Relaxed surfaces of Co4Sn6S3Te3 (R3)

Miller indices refer to the conventional cell with roughly a = 12.5 Å, c = 15.3 Å. A slab's termination, or an adsorbate's site, needn't be the most stable one. Unless it was free, the lattice is the bulk crystal's, which may come from another functional.

A (10-11) slab (16 Co, 12 S, 24 Sn and 12 Te atoms), relaxed in r2SCAN with the first 32 atoms held:
64
Lattice="8.814 0 0 0.0086 8.814 0 0 0 30.5327" pbc="T T F"
Te 1.405 3.097 11.53
Sn 1.636 5.932 11.549
Sn 7.28 3.174 11.564
S 7.371 5.824 11.581
Te 1.332 0.009 13.034
Sn 7.276 0.018 13.012
S 4.449 7.367 12.965
Sn 4.412 1.632 13.072
Co 6.487 6.481 13.619
Co 2.1 2.232 13.785
Co 6.701 2.395 13.836
Co 2.402 6.698 13.837
Sn 3.181 4.426 14.417
Sn 0.025 5.874 14.416
S 5.832 4.443 14.506
S 0.036 3.047 14.579
Sn 2.849 1.258 15.954
Te 5.899 1.334 15.962
Sn 5.883 7.279 15.971
S 3.056 7.442 15.985
Sn 0.008 2.849 17.208
Te 0.019 5.899 17.285
Te 3.107 4.395 17.357
Sn 5.942 4.414 17.585
Co 2.243 6.651 18.051
Co 6.653 2.102 18.185
Co 2.214 2.212 18.16
Co 6.709 6.703 18.348
Sn 1.261 0.006 18.799
S 7.445 0.037 18.999
Te 4.398 1.409 19.052
Sn 4.438 7.284 19.129
Sn 2.811 1.406 6.9
Te 6.017 1.641 6.864
S 3.133 7.601 7.386
Sn 5.591 7.829 7.674
Te 8.778 5.91 8.171
Te 3.106 4.403 8.284
Sn 8.787 2.995 8.638
Sn 5.796 4.45 9.042
Co 2.21 6.607 9.238
Co 6.597 2.112 9.337
Co 2.215 2.23 9.259
Co 6.701 6.713 9.584
Sn 1.262 0.003 9.876
S 7.445 0.042 10.191
Te 4.336 1.385 10.172
Sn 4.358 7.218 10.423
Te 1.416 3.082 20.299
Sn 7.334 3.142 20.327
S 7.441 5.811 20.319
Sn 1.551 5.923 20.307
Te 1.283 0.031 21.898
Sn 7.22 0.015 21.874
S 4.382 7.396 21.867
Sn 4.355 1.544 22.075
Co 6.471 6.379 22.151
Co 1.952 2.341 22.549
Co 2.325 6.665 22.49
Co 6.731 2.476 22.559
S 5.713 4.41 22.815
Sn 3.149 4.442 23.057
Sn 8.786 5.776 23.11
S 8.759 3.103 23.236

A (10-11) slab (16 Co, 12 S, 24 Sn and 12 Te atoms), relaxed in r2SCAN with the first 32 atoms held:
64
Lattice="8.814 0 0 0.0086 8.814 0 0 0 30.6843" pbc="T T F"
S 4.449 7.367 11.711
Te 1.332 0.009 11.78
Sn 7.276 0.018 11.758
Sn 4.412 1.632 11.818
Co 6.487 6.481 12.365
Co 2.1 2.232 12.531
Co 6.701 2.395 12.582
Co 2.402 6.698 12.583
Sn 3.181 4.426 13.163
Sn 0.025 5.874 13.161
S 0.036 3.047 13.324
S 5.832 4.443 13.252
Sn 2.849 1.258 14.7
Te 5.899 1.334 14.708
Sn 5.883 7.279 14.717
S 3.056 7.442 14.73
Sn 0.008 2.849 15.954
Te 0.019 5.899 16.03
Te 3.107 4.395 16.102
Sn 5.942 4.414 16.33
Co 2.243 6.651 16.796
Co 6.653 2.102 16.93
Co 2.214 2.212 16.906
Co 6.709 6.703 17.093
Sn 1.261 0.006 17.544
S 7.445 0.037 17.745
Te 4.398 1.409 17.798
Sn 4.438 7.284 17.874
Te 1.414 3.106 19.089
Sn 7.288 3.183 19.123
S 7.38 5.833 19.141
Sn 1.644 5.94 19.109
Te 3.111 4.449 7.134
Te 8.745 5.943 7.057
Sn 8.767 2.957 7.322
Sn 5.869 4.421 7.797
Co 2.197 2.326 8.104
Co 2.123 6.561 8.067
Co 6.666 2.104 8.263
Co 6.798 6.66 8.509
Sn 1.284 0.032 8.625
Te 4.374 1.356 8.791
S 7.473 0.063 8.96
Sn 4.4 7.236 9.026
Te 1.452 3.127 10.27
Sn 1.578 5.961 10.317
Sn 7.327 3.187 10.362
S 7.406 5.85 10.419
S 4.405 7.393 20.491
Te 1.332 0.049 20.636
Sn 7.303 0.064 20.55
Sn 4.399 1.599 20.73
Co 6.467 6.485 21.112
Co 2.088 2.267 21.417
Co 6.696 2.397 21.407
Co 2.363 6.697 21.415
S 5.674 4.423 21.715
Sn 3.194 4.423 21.772
Sn 8.81 5.716 21.868
S 8.809 3.18 22.118
Sn 5.489 7.626 23.117
S 3.023 7.468 23.447
Sn 2.782 1.382 23.723
Te 5.901 1.515 23.745

A (01-12) slab (16 Co, 12 S, 24 Sn and 12 Te atoms), relaxed in r2SCAN with the first 22 atoms held:
64
Lattice="8.814 0 0 0 12.4587 0 0 0 25.9123" pbc="T T F"
Co 6.496 0 11.196
Sn 0.016 7.353 11.164
Co 6.662 6.135 11.325
Sn 0.034 11.467 11.33
S 4.458 1.089 11.361
Te 4.406 5.031 11.448
Co 2.222 6.229 11.385
Co 2.411 -0.001 11.504
Te 1.349 2.069 12.44
Sn 7.294 2.091 12.43
Te 3.116 8.341 12.362
Sn 5.951 8.193 12.537
Te 0.028 9.455 13.375
Sn 5.891 11.359 13.423
S 3.064 11.465 13.548
Sn 4.429 3.189 13.615
Te 1.422 5.316 13.561
Sn 7.297 5.347 13.64
Co 2.251 9.444 14.448
Co 2.117 3.109 14.543
Co 6.718 3.189 14.695
Co 6.717 9.271 14.695
Te 1.666 11.515 7.067
Sn 5.833 4.787 7.159
Te 0.018 3.575 7.255
S 3.194 5.007 7.507
Sn 7.507 11.603 7.484
Sn 4.503 9.45 7.689
Co 2.198 3.214 8.316
Co 2.127 9.408 8.359
Co 6.778 9.569 8.73
Co 6.917 3.057 8.757
Te 6.06 7.085 9.017
Sn 2.843 7.047 9.066
Sn 1.682 0.981 9.236
S 7.461 0.983 9.359
Sn 4.485 2.864 9.401
S 0.114 9.353 9.43
Sn 1.254 4.201 10.313
Sn 3.187 10.464 10.343
S 5.858 10.457 10.437
S 7.45 4.123 10.571
Sn 2.913 0.879 15.409
Te 5.88 0.946 15.432
S 7.453 7.268 15.46
Sn 1.54 7.369 15.516
S 0.054 3.024 15.708
Sn 4.435 9.16 15.715
Sn 1.357 10.367 16.636
Sn 3.149 4.049 16.657
S 5.819 3.992 16.693
S 7.5 10.269 16.662
Co 6.495 6.11 16.972
S 4.425 6.968 17.093
Sn 0.052 0.85 17.262
Co 6.637 12.257 17.348
Sn 0.057 5.248 17.418
Co 2.388 6.246 17.5
Co 2.325 0.014 17.607
Te 4.435 11.135 17.923
Sn 7.13 8.187 18.428
Sn 6.025 1.948 18.541
Te 1.322 8.217 18.694
Te 3.087 2.066 18.807

A (11-20) slab (16 Co, 12 S, 24 Sn and 12 Te atoms), relaxed in r2SCAN with the first 24 atoms held:
64
Lattice="8.814 0 0 0.0172 12.4709 0 0 0 25.899" pbc="T T F"
Sn 4.403 5.331 11.304
Co 6.692 6.412 11.305
Te 8.824 11.328 11.268
Co 2.234 12.401 11.278
Co 2.092 6.26 11.384
S 0.027 7.398 11.369
Co 6.683 0.177 11.452
Sn 4.412 1.14 11.594
Sn 7.268 4.147 12.402
Te 1.323 4.157 12.424
Te 3.099 10.314 12.382
Sn 5.933 10.489 12.53
Sn 1.619 1.062 13.417
S 4.432 3.078 13.404
Sn 8.813 9.116 13.369
S 7.354 1.008 13.515
Sn 2.841 7.104 13.607
Te 5.891 7.164 13.559
Co 6.47 2.913 14.493
Co 2.385 3.22 14.494
Co 2.205 9.338 14.493
Co 6.645 9.278 14.588
Te 1.405 11.514 15.406
Sn 7.28 11.592 15.376
Sn 1.377 7.623 6.961
Te 6.157 0.822 7.128
Sn 3.078 0.873 7.298
Sn 0.006 2.965 7.401
S 7.543 7.442 7.577
S 4.399 9.16 7.698
Co 2.238 3.047 8.282
Co 2.517 9.537 8.397
Co 6.727 2.846 8.541
Co 6.293 9.023 8.528
Te 1.571 5.404 8.954
Sn 7.356 5.3 9.144
Sn 8.82 9.276 9.228
Sn 5.849 11.474 9.31
S 3.037 11.589 9.294
Te 4.408 3.167 9.377
Sn 1.271 1.99 10.259
Sn 3.153 8.255 10.364
S 7.438 2.114 10.473
S 5.803 8.328 10.512
S 3.033 5.213 15.419
Sn 5.848 5.079 15.527
Sn 8.811 3.04 15.569
Te 4.396 9.563 15.781
Sn 3.074 2.144 16.615
S 5.784 2.154 16.593
Sn 1.309 8.267 16.601
S 7.471 8.431 16.628
Co 2.241 6.028 17.27
Co 6.787 0.305 17.408
S 8.812 1.126 17.447
Co 6.674 6.445 17.369
Co 1.938 0.034 17.541
Te 8.777 5.233 17.461
Sn 4.418 11.942 17.543
Sn 4.381 7.155 17.602
Sn 7.346 10.464 18.458
Sn 5.97 4.173 18.642
Te 3.032 4.121 18.733
Te 1.423 10.371 18.773

A (2-1-13) slab (24 Co, 18 S, 36 Sn and 18 Te atoms), relaxed in r2SCAN with the first 39 atoms held:
96
Lattice="8.814 0 0 0.0086 19.7009 0 0 0 27.5597" pbc="T T F"
S 4.449 0.046 11.82
Sn 2.858 12.946 11.76
Te 5.908 13.01 11.801
Sn 3.19 16.466 11.803
S 5.84 16.442 11.89
Co 6.496 18.661 12.009
Co 2.243 8.948 12.104
Co 2.411 18.758 12.3
Co 6.709 8.862 12.394
Sn 0.034 17.762 12.449
Te 1.34 1.317 12.533
Sn 7.285 1.334 12.517
Te 1.414 4.752 12.569
Sn 7.288 4.805 12.634
Sn 4.42 2.75 13.293
Sn 4.438 9.032 13.352
Sn 0.016 13.808 13.594
Sn 1.269 10.554 13.744
S 7.38 7.168 13.835
Sn 1.644 7.278 13.855
S 7.454 10.492 13.937
Co 6.662 12.703 14.132
Co 2.109 2.969 14.199
Co 2.222 12.812 14.159
Co 6.71 3.092 14.318
Te 3.116 15.123 14.418
Sn 5.891 18.323 14.469
Te 4.406 11.695 14.598
Sn 5.951 15.039 14.63
S 3.064 18.463 14.554
Te 0.028 16.501 15.027
S 0.045 3.343 15.274
Sn 2.858 1.127 15.703
Te 5.908 1.192 15.745
Sn 3.19 4.648 15.746
S 5.84 4.624 15.834
S 4.458 7.928 15.763
Co 6.496 6.843 15.952
Co 2.251 16.831 16.048
Te 0.072 1.095 7.177
Co 2.154 0.951 8.335
Te 1.614 16.458 8.349
Sn 7.433 16.688 8.671
Co 7.012 1.035 8.818
Sn 4.493 1.061 9.371
Sn 4.47 14.699 9.556
Sn 1.295 2.713 9.784
Sn 8.75 6.006 9.883
Sn 1.699 18.893 9.877
S 7.424 18.981 9.986
S 7.484 2.7 10.148
Co 6.656 4.754 10.281
Co 2.184 4.997 10.292
Co 2.107 14.884 10.254
Te 4.373 3.818 10.375
Te 3.094 7.266 10.386
Sn 5.717 10.338 10.482
Co 6.757 15.107 10.52
S 3.092 10.592 10.844
Sn 5.874 7.053 10.852
Te 8.801 8.805 10.853
S 0.085 15.122 11.286
Sn 0.059 5.966 16.266
Co 2.437 6.94 16.26
Co 6.707 16.774 16.321
Te 1.352 9.191 16.514
Sn 7.305 9.171 16.504
Te 1.453 12.58 16.51
Sn 7.318 12.577 16.571
Sn 4.456 10.487 17.246
Sn 4.423 17.012 17.358
Sn 0.029 1.77 17.548
S 7.435 15.064 17.683
Sn 1.521 15.195 17.715
Sn 1.33 18.427 17.795
S 7.457 18.416 17.84
Co 6.597 0.885 18.008
Co 2.293 0.999 18.04
Co 2.113 10.797 18.244
Sn 5.851 3.378 18.286
Co 6.728 10.867 18.299
Te 2.955 3.342 18.437
Sn 5.762 6.516 18.353
S 3.169 6.75 18.387
Te 4.406 19.606 18.825
S 0.051 11.257 19.22
S 4.371 15.428 19.411
Co 6.441 14.513 19.462
Sn 3.235 12.536 19.595
Sn 3.118 8.95 19.686
S 5.752 12.405 19.706
Te 6.074 8.935 19.952
Co 2.338 14.78 19.972
Sn 8.818 13.658 20.104
Sn 7.114 16.93 20.162
Te 1.263 17.021 20.41

A (2-1-13) slab (24 Co, 18 S, 36 Sn and 18 Te atoms), relaxed in r2SCAN with the first 39 atoms held:
96
Lattice="8.814 0 0 0.0086 19.7009 0 0 0 27.5597" pbc="T T F"
S 4.449 0.046 11.82
Sn 2.858 12.946 11.76
Te 5.908 13.01 11.801
Sn 3.19 16.466 11.803
S 5.84 16.442 11.89
Co 6.496 18.661 12.009
Co 2.243 8.948 12.104
Co 2.411 18.758 12.3
Co 6.709 8.862 12.394
Sn 0.034 17.762 12.449
Te 1.34 1.317 12.533
Sn 7.285 1.334 12.517
Te 1.414 4.752 12.569
Sn 7.288 4.805 12.634
Sn 4.42 2.75 13.293
Sn 4.438 9.032 13.352
Sn 0.016 13.808 13.594
Sn 1.269 10.554 13.744
S 7.38 7.168 13.835
Sn 1.644 7.278 13.855
S 7.454 10.492 13.937
Co 6.662 12.703 14.132
Co 2.109 2.969 14.199
Co 2.222 12.812 14.159
Co 6.71 3.092 14.318
Te 3.116 15.123 14.418
Sn 5.891 18.323 14.469
Te 4.406 11.695 14.598
Sn 5.951 15.039 14.63
S 3.064 18.463 14.554
Te 0.028 16.501 15.027
S 0.045 3.343 15.274
Sn 2.858 1.127 15.703
Te 5.908 1.192 15.745
Sn 3.19 4.648 15.746
S 5.84 4.624 15.834
S 4.458 7.928 15.763
Co 6.496 6.843 15.952
Co 2.251 16.831 16.048
Te 0.074 1.092 7.179
Co 2.158 0.955 8.337
Te 1.606 16.456 8.354
Sn 7.431 16.689 8.682
Co 7.014 1.039 8.825
Sn 4.497 1.064 9.371
Sn 4.462 14.674 9.534
Sn 1.298 2.719 9.783
Sn 8.759 6.008 9.888
Sn 1.694 18.894 9.876
S 7.428 18.986 9.99
S 7.486 2.708 10.142
Co 6.656 4.764 10.277
Co 2.189 5.001 10.293
Co 2.109 14.884 10.258
Te 4.374 3.821 10.393
Te 3.095 7.276 10.367
Sn 5.717 10.341 10.483
Co 6.741 15.101 10.518
S 3.096 10.59 10.847
Sn 5.871 7.059 10.855
Te 8.801 8.8 10.858
S 0.078 15.136 11.288
Sn 0.058 5.972 16.275
Co 2.435 6.94 16.257
Co 6.708 16.774 16.327
Te 1.353 9.189 16.518
Sn 7.305 9.172 16.504
Te 1.456 12.581 16.507
Sn 7.325 12.568 16.56
Sn 4.444 10.463 17.26
Sn 4.421 17.013 17.358
Sn 0.036 1.777 17.532
S 7.429 15.059 17.683
Sn 1.518 15.189 17.711
Sn 1.343 18.43 17.79
S 7.467 18.427 17.828
Co 6.606 0.888 18.008
Co 2.298 1.001 18.043
Co 2.108 10.797 18.242
Sn 5.861 3.391 18.287
Co 6.728 10.873 18.294
Te 2.963 3.343 18.438
Sn 5.743 6.537 18.353
S 3.161 6.757 18.386
Te 4.415 19.609 18.831
S 0.041 11.262 19.219
S 4.356 15.447 19.433
Co 6.425 14.544 19.478
S 5.747 12.443 19.622
Sn 3.219 12.538 19.579
Sn 3.06 8.946 19.75
Te 6.052 8.949 19.949
Co 2.332 14.786 19.974
Sn 8.809 13.662 20.102
Sn 7.146 16.972 20.127
Te 1.27 17.037 20.415
